Relaxed surfaces of GdCsRu4Si4 (P4/mmm)

Miller indices refer to the conventional cell with roughly a = 4.2 Å, c = 11.5 Å. A slab's termination, or an adsorbate's site, needn't be the most stable one. Unless it was free, the lattice is the bulk crystal's, which may come from another functional.

A (001) slab (4 Cs, 4 Gd, 16 Ru and 16 Si atoms), relaxed in r2SCAN:
40
Lattice="8.3912 0 0 0 8.3912 0 0 0 28.2201" pbc="T T F"
Cs 2.098 2.098 8.515
Cs 6.293 6.293 8.515
Si 0 0 10.726
Si 4.196 0 10.726
Si 0 4.196 10.726
Si 4.196 4.196 10.726
Ru 6.293 0.004 11.731
Ru 4.2 2.098 11.732
Ru 8.387 2.098 11.732
Ru 2.098 4.2 11.731
Ru 6.293 4.191 11.731
Ru 0.004 6.293 11.732
Ru 4.191 6.293 11.732
Ru 2.098 8.387 11.731
Si 2.098 2.098 12.809
Si 6.293 2.098 12.821
Si 2.098 6.293 12.821
Si 6.293 6.293 12.809
Gd 0 0 14.11
Gd 4.196 0 14.11
Gd 0 4.196 14.11
Gd 4.196 4.196 14.11
Si 2.098 2.098 15.399
Si 6.293 2.098 15.412
Si 2.098 6.293 15.412
Si 6.293 6.293 15.399
Ru 2.098 0.004 16.489
Ru 0.004 2.098 16.488
Ru 4.191 2.098 16.488
Ru 2.098 4.191 16.489
Ru 6.293 4.2 16.489
Ru 4.2 6.293 16.488
Ru 8.387 6.293 16.488
Ru 6.293 8.387 16.489
Si 0 0 17.494
Si 4.196 0 17.494
Si 0 4.196 17.494
Si 4.196 4.196 17.494
Cs 6.293 2.098 19.705
Cs 2.098 6.293 19.705

A (101) slab (6 Cs, 6 Gd, 24 Ru and 24 Si atoms), relaxed in r2SCAN with the first 20 atoms held:
60
Lattice="8.3912 0 0 0 12.5615 0 0 0 27.3775" pbc="T T F"
Si 2.098 11.682 12.145
Si 6.293 11.682 12.145
Ru 0 0.141 12.506
Ru 4.196 0.141 12.506
Si 0 6.566 12.557
Si 4.196 6.566 12.557
Ru 2.098 7.516 12.894
Ru 6.293 7.516 12.894
Cs 2.098 3.478 13.689
Cs 6.293 3.478 13.689
Gd 0 9.759 13.689
Gd 4.196 9.759 13.689
Ru 2.098 12.002 14.484
Ru 6.293 12.002 14.484
Si 0 0.39 14.82
Si 4.196 0.39 14.82
Ru 0 6.815 14.871
Ru 4.196 6.815 14.871
Si 2.098 7.836 15.233
Si 6.293 7.836 15.233
Ru 0 0.589 8.399
Ru 4.196 0.589 8.399
Si 2.098 11.987 8.366
Si 6.293 11.987 8.366
Si 0 8.23 8.543
Si 4.196 8.23 8.543
Ru 2.098 9.266 8.88
Ru 6.293 9.266 8.88
Cs 2.098 4.979 9.424
Cs 6.293 4.979 9.424
Gd 0 11.011 10.103
Gd 4.196 11.011 10.103
Ru 2.098 0.665 10.403
Ru 6.293 0.665 10.403
Si 0 1.605 10.535
Si 4.196 1.605 10.535
Ru 0 8.179 10.868
Ru 4.196 8.179 10.868
Si 2.098 9.212 11.297
Si 6.293 9.212 11.297
Si 2.098 10.306 16.081
Si 6.293 10.306 16.081
Ru 0 11.338 16.51
Ru 4.196 11.338 16.51
Si 0 5.351 16.843
Si 4.196 5.351 16.843
Ru 2.098 6.291 16.974
Ru 6.293 6.291 16.974
Gd 0 8.506 17.274
Gd 4.196 8.506 17.274
Cs 2.098 1.977 17.954
Cs 6.293 1.977 17.954
Ru 2.098 10.251 18.497
Ru 6.293 10.251 18.497
Si 0 11.288 18.834
Si 4.196 11.288 18.834
Ru 0 6.367 18.979
Ru 4.196 6.367 18.979
Si 2.098 7.53 19.012
Si 6.293 7.53 19.012

A (111) slab (8 Cs, 8 Gd, 32 Ru and 32 Si atoms), relaxed in r2SCAN with the first 34 atoms held:
80
Lattice="11.867 0 0 2.9667 12.2062 0 0 0 27.8911" pbc="T T F"
Si 2.967 2.565 11.891
Si 8.9 2.565 11.891
Ru 4.45 8.816 11.928
Ru 7.417 8.816 11.928
Ru 10.384 8.816 11.928
Ru 13.35 8.816 11.928
Cs 5.933 5.021 12.507
Cs 11.867 5.021 12.507
Ru 1.483 1.227 13.085
Ru 4.45 1.227 13.085
Ru 7.417 1.227 13.085
Ru 10.384 1.227 13.085
Si 2.967 7.478 13.122
Si 8.9 7.478 13.122
Si 5.933 9.506 13.63
Si 11.867 9.506 13.63
Gd 2.967 10.764 13.946
Gd 8.9 10.764 13.946
Si 5.933 12.022 14.261
Si 11.867 12.022 14.261
Si 5.933 1.844 14.769
Si 11.867 1.844 14.769
Ru 4.45 8.095 14.806
Ru 7.417 8.095 14.806
Ru 10.384 8.095 14.806
Ru 13.35 8.095 14.806
Cs 2.967 4.3 15.384
Cs 8.9 4.3 15.384
Ru 1.483 0.506 15.963
Ru 4.45 0.506 15.963
Ru 7.417 0.506 15.963
Ru 10.384 0.506 15.963
Si 5.933 6.757 16
Si 11.867 6.757 16
Gd 11.867 0.37 8.067
Si 3.001 0.343 8.775
Si 8.866 0.345 8.775
Si 5.932 3.058 9.238
Si 11.868 3.194 9.254
Cs 2.978 5.934 9.274
Cs 8.886 5.885 9.265
Ru 4.527 10.685 9.298
Ru 13.274 10.686 9.298
Ru 7.442 10.719 9.391
Ru 10.358 10.721 9.392
Si 5.983 8.94 9.984
Si 11.817 8.941 9.984
Ru 1.506 1.715 10.121
Ru 10.361 1.716 10.122
Ru 4.406 1.668 10.159
Ru 7.46 1.669 10.159
Si 2.967 10.293 10.981
Si 8.9 10.293 11.081
Si 5.934 0.474 11.402
Si 11.867 0.488 11.424
Gd 5.918 11.496 11.496
Gd 11.882 11.496 11.495
Gd 5.949 10.032 16.395
Gd 11.852 10.032 16.396
Si 2.967 8.847 16.49
Si 8.9 8.833 16.468
Si 2.967 11.235 16.811
Si 8.9 11.235 16.911
Ru 4.494 7.653 17.732
Ru 13.307 7.652 17.732
Ru 7.394 7.606 17.77
Ru 10.406 7.606 17.77
Si 2.917 0.381 17.907
Si 8.95 0.38 17.907
Ru 4.426 10.807 18.499
Ru 13.375 10.807 18.5
Cs 5.922 3.384 18.616
Cs 11.882 3.435 18.626
Si 8.9 6.128 18.637
Ru 7.34 10.842 18.593
Ru 10.46 10.841 18.592
Si 2.968 6.263 18.653
Si 5.9 8.978 19.117
Si 11.902 8.977 19.117
Gd 8.901 8.952 19.824

A (212) slab (6 Cs, 6 Gd, 24 Ru and 24 Si atoms, net moment 3.3 μB), relaxed in r2SCAN with the first 22 atoms held:
60
Lattice="9.3817 0 0 1.8763 12.4206 0 0 0 26.9366" pbc="T T F"
Ru 5.629 1.418 11.592
Gd 9.382 11.287 11.767
Ru 1.876 8.735 11.943
Si 6.567 9.767 12.27
Ru 2.814 1.135 12.486
Si 3.753 7.491 12.532
Cs 0.938 4.793 12.662
Si 7.505 2.096 12.791
Ru 8.443 8.451 12.837
Si 6.567 12.24 13.054
Ru 9.382 0.851 13.381
Gd 3.753 10.72 13.556
Ru 5.629 8.168 13.731
Si 10.32 9.2 14.058
Ru 6.567 0.568 14.275
Si 7.505 6.924 14.321
Cs 4.691 4.226 14.45
Si 1.876 1.529 14.579
Ru 2.814 7.884 14.626
Si 10.32 11.673 14.842
Ru 3.753 0.284 15.169
Gd 7.505 10.153 15.345
Ru 3.48 9.731 8.542
Cs 2.615 6.101 8.645
Gd 1.958 12.346 8.553
Si 8.566 10.917 8.835
Si 5.579 8.856 8.902
Ru 4.493 2.069 9.064
Si 9.615 3.108 9.274
Ru 10.394 9.614 9.321
Si 6.496 0.868 9.471
Ru 2.014 1.822 9.776
Gd 5.61 11.844 10.029
Ru 7.483 9.32 10.104
Cs 6.616 5.356 10.492
Ru 8.418 1.67 10.621
Si 2.808 10.409 10.641
Si 9.366 8.049 10.727
Si 3.765 2.775 11.112
Ru 4.68 9.035 11.058
Si 0.94 0.372 11.312
Ru 9.396 7.574 15.503
Si 4.711 8.65 15.842
Si 1.88 6.23 16.011
Ru 2.84 12.393 16.043
Si 5.631 0.907 16.401
Ru 6.595 7.335 16.442
Si 4.714 11.009 16.467
Cs 8.408 3.653 16.596
Ru 9.431 12.139 17.019
Gd 1.882 9.596 17.065
Ru 3.611 7.171 17.287
Si 8.484 8.148 17.591
Si 5.423 5.914 17.76
Ru 6.454 11.843 17.803
Ru 1.14 7.021 18.054
Si 0.114 0.173 18.195
Si 8.285 10.526 18.196
Cs 3.029 2.841 18.47
Ru 3.893 11.422 18.562

A (102) slab (4 Cs, 4 Gd, 16 Ru and 16 Si atoms), relaxed in r2SCAN with the first 15 atoms held:
40
Lattice="4.1956 0 0 0 14.5121 0 0 0 30.5671" pbc="T T F"
Si 2.098 5.007 12.61
Ru 0 4.123 13.236
Gd 0 7.278 13.572
Ru 0 10.433 13.907
Si 2.098 9.549 14.533
Ru 2.098 5.336 14.948
Si 0 12.468 15.036
Cs 2.098 1.235 15.284
Si 0 4.514 15.531
Ru 2.098 11.646 15.619
Si 2.098 7.433 16.034
Ru 0 6.549 16.66
Gd 0 9.704 16.995
Ru 0 12.859 17.331
Si 2.098 11.975 17.957
Si 0 7.282 8.209
Cs 2.098 10.339 8.311
Ru 2.098 6.417 8.839
Si 2.098 3.646 9.035
Ru 0 2.541 9.422
Gd 0 5.081 10.449
Ru 0 8.043 10.422
Si 2.098 7.184 11.124
Ru 2.098 3.058 11.351
Si 0 10.126 11.575
Si 0 2.18 11.757
Cs 2.098 13.368 11.873
Ru 2.098 9.277 12.148
Ru 2.098 7.713 18.409
Si 0 0.272 18.85
Cs 2.098 3.683 19.003
Si 0 6.886 18.967
Ru 2.098 13.917 19.229
Si 2.098 9.781 19.463
Ru 0 8.921 20.148
Gd 0 11.852 20.092
Ru 0 14.368 21.181
Si 2.098 13.245 21.521
Ru 2.098 10.549 21.75
Si 0 9.66 22.348

A (201) slab (10 Cs, 10 Gd, 40 Ru and 40 Si atoms), relaxed in r2SCAN:
100
Lattice="8.3912 0 0 0 24.0491 0 0 0 26.7082" pbc="T T F"
Cs 6.293 5.672 7.947
Si 4.204 20.236 8.622
Si 8.383 20.236 8.622
Ru 4.202 9.177 8.844
Ru 8.385 9.177 8.844
Ru 2.098 21.223 8.891
Ru 6.293 21.252 8.893
Si 2.098 10.198 9.076
Si 6.293 10.201 9.079
Gd 0.019 23.312 9.437
Gd 4.176 23.312 9.437
Si 2.098 12.658 9.596
Si 6.293 12.662 9.596
Ru 2.098 1.414 9.663
Ru 6.293 1.387 9.653
Si 4.208 2.435 9.75
Si 8.378 2.435 9.75
Ru 0 13.681 9.806
Ru 4.195 13.681 9.806
Cs 2.098 17.149 9.87
Cs 6.293 17.146 9.903
Si 0.002 7.699 10.568
Si 4.194 7.699 10.568
Ru 2.098 8.678 10.833
Ru 6.293 8.671 10.832
Ru 4.197 20.63 10.901
Ru 8.39 20.63 10.901
Si 2.098 21.693 11.19
Si 6.293 21.697 11.195
Gd 0.001 11.005 11.285
Gd 4.195 11.005 11.285
Si 2.098 0.16 11.65
Si 6.293 0.152 11.652
Ru 4.198 1.254 11.754
Ru 8.389 1.254 11.754
Ru 2.098 13.337 11.824
Ru 6.293 13.336 11.825
Cs 2.098 4.779 12.019
Si 4.197 14.334 11.983
Si 8.39 14.334 11.983
Cs 6.293 4.751 12.183
Si 0 19.119 12.712
Si 4.196 19.119 12.712
Ru 0 8.198 12.853
Ru 4.195 8.198 12.853
Ru 2.098 20.098 12.892
Ru 6.293 20.097 12.894
Si 2.098 9.296 13.089
Si 6.293 9.294 13.09
Gd 0 22.585 13.354
Gd 4.196 22.585 13.354
Si 2.098 11.827 13.618
Si 6.293 11.825 13.619
Ru 2.098 1.024 13.814
Ru 6.293 1.023 13.816
Ru 0 12.923 13.856
Ru 4.196 12.923 13.856
Si 0 2.002 13.997
Si 4.195 2.002 13.997
Cs 2.098 16.37 14.525
Si 0.001 6.787 14.726
Si 4.195 6.787 14.726
Cs 6.293 16.342 14.689
Ru 2.098 7.785 14.883
Ru 6.293 7.784 14.884
Ru 0.002 19.867 14.954
Ru 4.194 19.867 14.954
Si 2.098 20.969 15.056
Si 6.293 20.961 15.058
Gd 4.196 10.116 15.423
Gd 8.39 10.116 15.423
Si 2.098 23.473 15.513
Si 6.293 23.478 15.518
Ru 0.002 0.491 15.807
Ru 4.194 0.491 15.807
Ru 6.293 12.444 15.876
Ru 2.098 12.45 15.876
Si 4.197 13.422 16.14
Si 8.39 13.422 16.14
Cs 2.098 3.976 16.805
Cs 6.293 3.972 16.838
Ru 0 7.441 16.902
Ru 4.196 7.441 16.902
Si 0.013 18.686 16.958
Si 4.183 18.686 16.958
Ru 6.293 19.707 17.045
Si 2.098 8.459 17.112
Si 6.293 8.463 17.112
Ru 2.098 19.734 17.055
Gd 4.215 21.858 17.271
Gd 8.372 21.858 17.271
Si 2.098 10.92 17.629
Si 6.293 10.924 17.632
Ru 2.098 23.919 17.815
Ru 6.293 23.948 17.817
Ru 0.007 11.944 17.864
Ru 4.189 11.944 17.864
Si 0.009 0.886 18.086
Si 4.187 0.886 18.086
Cs 2.098 15.449 18.762

A (302) slab (8 Cs, 8 Gd, 32 Ru and 32 Si atoms, net moment 1.3 μB), relaxed in r2SCAN with the first 34 atoms held:
80
Lattice="4.1956 0 0 0 36.4981 0 0 0 28.4298" pbc="T T F"
Si 2.098 2.709 12.073
Ru 2.098 11.136 12.238
Si 0 29.237 12.273
Cs 2.098 19.696 12.372
Si 0 10.155 12.47
Ru 2.098 28.256 12.505
Si 2.098 0.185 12.67
Ru 0 35.629 12.919
Gd 0 25.94 13.052
Ru 0 16.251 13.185
Si 2.098 15.197 13.434
Si 0 5.226 13.634
Ru 2.098 23.624 13.599
Cs 2.098 32.184 13.733
Si 0 22.643 13.831
Ru 2.098 4.245 13.866
Si 2.098 12.672 14.031
Ru 0 11.618 14.28
Gd 0 1.929 14.413
Ru 0 28.738 14.547
Si 2.098 27.684 14.795
Si 0 17.714 14.995
Ru 2.098 36.111 14.96
Cs 2.098 8.173 15.094
Ru 2.098 16.733 15.227
Si 0 35.13 15.192
Si 2.098 25.16 15.392
Ru 0 24.106 15.641
Gd 0 14.417 15.774
Ru 0 4.728 15.908
Si 2.098 3.674 16.157
Ru 2.098 12.101 16.321
Si 0 30.201 16.356
Cs 2.098 20.661 16.455
Si 0 28.102 8.184
Ru 2.098 27.1 8.472
Ru 0 35.614 8.788
Si 2.098 0.278 8.878
Gd 0 25.024 9.114
Cs 2.098 31.178 9.348
Si 0 3.985 9.456
Ru 2.098 22.869 9.476
Ru 2.098 2.92 9.672
Si 0 21.861 9.668
Si 2.098 11.789 10.027
Ru 0 10.906 10.26
Ru 0 27.748 10.473
Cs 2.098 7.138 10.634
Gd 0 1.062 10.71
Si 2.098 26.694 10.783
Si 0 34.381 10.808
Ru 2.098 35.325 10.773
Si 0 16.62 10.903
Ru 2.098 15.702 11.156
Si 2.098 24.267 11.359
Ru 0 23.187 11.56
Ru 0 3.794 11.777
Gd 0 13.399 11.792
Si 0 11.113 16.586
Ru 2.098 29.223 16.56
Si 2.098 1.133 16.732
Ru 0 0.06 17.046
Gd 0 26.947 17.047
Ru 0 17.116 17.196
Si 2.098 16.096 17.475
Ru 2.098 24.666 17.674
Si 0 23.734 17.923
Ru 2.098 5.032 18.048
Si 0 5.994 18.012
Si 2.098 13.656 18.045
Gd 0 2.797 18.118
Cs 2.098 33.213 18.188
Ru 0 12.626 18.285
Ru 0 29.454 18.555
Si 2.098 28.569 18.778
Ru 2.098 0.931 19.14
Cs 2.098 9.156 19.281
Si 0 36.369 19.365
Si 2.098 3.595 19.95
Ru 0 4.758 20.031

A (302) slab (8 Cs, 8 Gd, 32 Ru and 32 Si atoms, net moment 0.6 μB), relaxed in r2SCAN with the first 36 atoms held:
80
Lattice="4.1956 0 0 0 36.4981 0 0 0 29.2751" pbc="T T F"
Ru 0 29.703 12.273
Si 2.098 28.649 12.522
Ru 2.098 0.578 12.687
Si 0 18.678 12.722
Cs 2.098 9.138 12.82
Si 0 36.095 12.919
Ru 2.098 17.697 12.954
Si 2.098 26.124 13.119
Ru 0 25.071 13.367
Gd 0 15.381 13.501
Ru 0 5.692 13.634
Si 2.098 4.639 13.883
Ru 2.098 13.065 14.048
Si 0 31.166 14.083
Cs 2.098 21.625 14.181
Si 0 12.084 14.28
Ru 2.098 30.185 14.315
Si 2.098 2.114 14.48
Ru 0 1.06 14.729
Gd 0 27.869 14.862
Ru 0 18.18 14.995
Si 2.098 17.126 15.244
Si 0 7.155 15.444
Ru 2.098 25.553 15.409
Cs 2.098 34.113 15.542
Si 0 24.572 15.641
Ru 2.098 6.174 15.676
Si 2.098 14.601 15.841
Ru 0 13.548 16.09
Gd 0 3.858 16.223
Ru 0 30.667 16.356
Si 2.098 29.614 16.605
Ru 2.098 1.542 16.77
Si 0 19.643 16.805
Cs 2.098 10.102 16.904
Si 0 0.561 17.002
Ru 0 28.591 8.276
Si 2.098 27.579 8.548
Si 2.098 25.13 9.117
Ru 0 24.114 9.372
Ru 0 4.641 9.63
Si 2.098 3.627 9.895
Cs 2.098 20.58 9.893
Si 0 30.109 9.961
Ru 2.098 29.167 10.249
Si 2.098 1.173 10.441
Ru 0 0.159 10.707
Gd 0 26.848 10.768
Ru 0 17.176 11.012
Cs 2.098 33.149 11.125
Si 2.098 16.136 11.227
Si 0 6.138 11.334
Ru 2.098 24.548 11.37
Ru 2.098 5.19 11.614
Si 0 23.553 11.574
Si 2.098 13.709 11.809
Gd 0 2.865 12.116
Ru 0 12.685 12.078
Ru 2.098 18.623 17.036
Si 2.098 27.132 17.132
Gd 0 16.344 17.402
Ru 0 26.083 17.438
Ru 0 6.619 17.72
Si 2.098 5.548 17.912
Ru 2.098 14.145 18.116
Si 0 32.061 18.236
Si 0 13.198 18.382
Ru 2.098 31.048 18.442
Si 2.098 3.107 18.489
Cs 2.098 22.745 18.469
Ru 0 2.06 18.802
Gd 0 28.829 18.789
Ru 2.098 26.732 19.442
Si 0 7.944 19.615
Si 0 25.739 19.73
Ru 2.098 6.936 19.801
Cs 2.098 35.224 19.829
Gd 0 4.79 20.161
Ru 2.098 2.724 20.802
Si 0 1.724 21.094

A (201) slab (10 Cs, 10 Gd, 40 Ru and 40 Si atoms), relaxed in r2SCAN with the first 34 atoms held:
100
Lattice="8.3912 0 0 0 24.0491 0 0 0 26.2664" pbc="T T F"
Gd 0 10.927 11.288
Gd 4.196 10.927 11.288
Si 2.098 0.179 11.515
Si 6.293 0.179 11.515
Ru 0 1.245 11.704
Ru 4.196 1.245 11.704
Ru 2.098 13.27 11.704
Ru 6.293 13.27 11.704
Si 0 14.262 11.879
Si 4.196 14.262 11.879
Cs 2.098 4.731 12.321
Cs 6.293 4.731 12.321
Si 0 19.249 12.763
Si 4.196 19.249 12.763
Ru 0 8.217 12.939
Ru 4.196 8.217 12.939
Ru 2.098 20.242 12.939
Ru 6.293 20.242 12.939
Si 2.098 9.283 13.128
Si 6.293 9.283 13.128
Gd 0 22.585 13.354
Gd 4.196 22.585 13.354
Si 2.098 11.838 13.58
Si 6.293 11.838 13.58
Ru 2.098 0.879 13.769
Ru 6.293 0.879 13.769
Ru 0 12.904 13.769
Ru 4.196 12.904 13.769
Si 0 1.872 13.945
Si 4.196 1.872 13.945
Cs 2.098 16.39 14.387
Cs 6.293 16.39 14.387
Si 0 6.859 14.829
Si 4.196 6.859 14.829
Cs 2.098 5.652 8.137
Cs 6.293 5.652 8.137
Si 0 20.188 8.62
Si 4.196 20.188 8.62
Ru 0 8.987 8.895
Ru 4.196 8.987 8.895
Ru 2.098 21.183 8.85
Ru 6.293 21.183 8.85
Si 2.098 10.025 9.07
Si 6.293 10.025 9.07
Gd 0 23.328 9.384
Gd 4.196 23.328 9.384
Si 2.098 12.515 9.506
Si 6.293 12.515 9.506
Ru 2.098 1.526 9.609
Ru 6.293 1.526 9.609
Ru 0 13.554 9.706
Ru 4.196 13.554 9.706
Si 0 2.548 9.752
Si 4.196 2.548 9.752
Cs 2.098 17.156 9.921
Cs 6.293 17.156 9.921
Si 0 7.581 10.685
Si 4.196 7.581 10.685
Ru 2.098 8.577 10.894
Ru 6.293 8.577 10.894
Ru 0 20.657 10.89
Ru 4.196 20.657 10.89
Si 2.098 21.732 11.13
Si 6.293 21.732 11.13
Ru 2.098 7.844 14.976
Ru 6.293 7.844 14.976
Ru 0 19.917 15
Ru 4.196 19.917 15
Si 2.098 21.003 15.136
Si 6.293 21.003 15.136
Gd 0 10.166 15.442
Gd 4.196 10.166 15.442
Si 2.098 23.457 15.573
Si 6.293 23.457 15.573
Ru 0 0.476 15.821
Ru 4.196 0.476 15.821
Ru 2.098 12.512 15.812
Ru 6.293 12.512 15.812
Si 0 13.474 16.043
Si 4.196 13.474 16.043
Cs 2.098 3.968 16.808
Cs 6.293 3.968 16.808
Ru 0 7.543 16.996
Ru 4.196 7.543 16.996
Si 0 18.701 16.967
Si 4.196 18.701 16.967
Ru 2.098 19.714 17.094
Ru 6.293 19.714 17.094
Si 2.098 8.569 17.188
Si 6.293 8.569 17.188
Gd 0 21.881 17.344
Gd 4.196 21.881 17.344
Si 2.098 11.044 17.609
Si 6.293 11.044 17.609
Ru 0 12.071 17.826
Ru 4.196 12.071 17.826
Ru 2.098 23.984 17.856
Ru 6.293 23.984 17.856
Si 0 0.949 18.09
Si 4.196 0.949 18.09

A (100) slab (4 Cs, 4 Gd, 16 Ru and 16 Si atoms, net moment 0.3 μB), relaxed in r2SCAN with the first 20 atoms held:
40
Lattice="4.1956 0 0 0 11.8401 0 0 0 31.0646" pbc="T T F"
Si 2.098 1.297 12.386
Ru 0 2.38 12.386
Cs 2.098 5.92 12.386
Ru 0 9.46 12.386
Si 2.098 10.543 12.386
Gd 0 0 14.483
Ru 2.098 2.38 14.483
Si 0 3.388 14.483
Si 0 8.452 14.483
Ru 2.098 9.46 14.483
Si 2.098 1.297 16.581
Ru 0 2.38 16.581
Cs 2.098 5.92 16.581
Ru 0 9.46 16.581
Si 2.098 10.543 16.581
Gd 0 0 18.679
Ru 2.098 2.38 18.679
Si 0 3.388 18.679
Si 0 8.452 18.679
Ru 2.098 9.46 18.679
Cs 2.098 5.92 7.989
Si 2.098 1.263 8.262
Ru 0 2.317 8.265
Ru 0 9.523 8.265
Si 2.098 10.577 8.262
Gd 0 0 10.273
Ru 2.098 2.384 10.305
Si 0 3.396 10.266
Si 0 8.444 10.266
Ru 2.098 9.456 10.305
Si 2.098 1.248 20.705
Si 2.098 10.592 20.705
Ru 0 2.342 20.779
Ru 0 9.498 20.779
Cs 2.098 5.92 21.15
Gd 0 0 22.732
Ru 2.098 2.123 22.879
Ru 2.098 9.717 22.879
Si 0 3.153 22.95
Si 0 8.687 22.95
